Relaxed point defects in Zr18N36Zn17 (P3m1)

Each is one defect in a periodic cell, named by the atoms that it adds and removes. Nearby atoms may have rearranged, and its site needn't be the most stable one. Unless it was free, the lattice is the bulk crystal's, which may come from another functional.

One interstitial H atom (HN36Zn17Zr18), relaxed in r2SCAN with the lattice free:
72
Lattice="4.9204 8.5223 0 4.9204 -8.5223 0 0 -17.0446 -10.5411" pbc="T T T"
Zr 4.92 -21.79 -10.363
Zr 3.281 -18.95 -10.363
Zr 6.559 -18.95 -10.363
Zr 1.662 -16.096 -10.394
Zr 4.92 -16.112 -10.358
Zr 8.179 -16.096 -10.394
Zr 3.278 -13.267 -10.358
Zr 6.562 -13.267 -10.358
Zr 4.92 -10.452 -10.394
N 4.92 -19.897 -9.382
N 3.275 -17.054 -9.394
N 6.565 -17.054 -9.394
N 1.639 -14.22 -9.394
N 4.92 -14.215 -9.398
N 8.201 -14.22 -9.394
N 3.284 -11.371 -9.394
N 6.556 -11.371 -9.394
N 4.92 -8.534 -9.378
H 4.92 -8.534 -8.353
Zn 3.26 -17.091 -7.456
Zn 6.58 -17.091 -7.456
Zn 1.6 -14.215 -7.456
Zn 4.92 -14.215 -7.46
Zn 8.241 -14.215 -7.456
Zn 3.26 -11.339 -7.456
Zn 6.58 -11.339 -7.456
Zn 4.92 -19.897 -7.43
N 4.92 -18.002 -6.456
N 3.279 -15.162 -6.488
N 6.561 -15.162 -6.488
N 1.64 -12.322 -6.456
N 4.92 -12.321 -6.488
N 8.2 -12.322 -6.456
N 3.196 -9.529 -6.402
N 6.644 -9.529 -6.402
N 4.92 -6.543 -6.402
Zr 4.92 -10.393 -5.215
Zr 3.31 -7.604 -5.215
Zr 6.53 -7.604 -5.215
Zr 4.92 -16.115 -5.096
Zr 3.275 -13.265 -5.096
Zr 6.565 -13.265 -5.096
Zr 1.652 -10.42 -5.051
Zr 8.188 -10.42 -5.051
Zr 4.92 -4.76 -5.051
N 4.92 -8.534 -4.17
N 4.92 -14.215 -4.126
N 3.302 -11.382 -4.122
N 6.538 -11.382 -4.122
N 1.644 -8.511 -4.122
N 8.196 -8.511 -4.122
N 3.262 -5.708 -4.122
N 6.578 -5.708 -4.122
N 4.92 -2.852 -4.081
Zn 4.92 -8.534 -2.239
Zn 3.278 -5.695 -2.201
Zn 6.562 -5.695 -2.201
Zn 1.637 -2.852 -2.201
Zn 4.92 -2.852 -2.167
Zn 8.203 -2.852 -2.201
Zn 3.279 -0.009 -2.201
Zn 6.561 -0.009 -2.201
Zn 4.92 2.83 -2.195
N 4.92 -6.651 -1.189
N 3.278 -3.8 -1.179
N 6.562 -3.8 -1.179
N 1.63 -0.953 -1.189
N 4.92 -0.956 -1.179
N 8.21 -0.953 -1.189
N 3.28 1.883 -1.182
N 6.56 1.883 -1.182
N 4.92 4.723 -1.182
